Relaxed surfaces of WRe4Al4 (I4/mmm)

Miller indices refer to the conventional cell with roughly a = 3.1 Å, c = 27.1 Å. A slab's termination, or an adsorbate's site, needn't be the most stable one. Unless it was free, the lattice is the bulk crystal's, which may come from another functional.

A (001) slab (4 Al, 4 Re and 1 W atoms), relaxed in r2SCAN with the first 3 atoms held:
9
Lattice="3.1217 0 0 0 3.1217 0 0 0 26.5304" pbc="T T F"
Al 1.561 1.561 11.778
Al 0 0 13.279
Re 1.561 1.561 14.66
Al 0 0 7.443
Re 1.561 1.561 8.775
Re 0 0 10.346
W 0 0 16.23
Re 1.561 1.561 17.781
Al 0 0 19.127
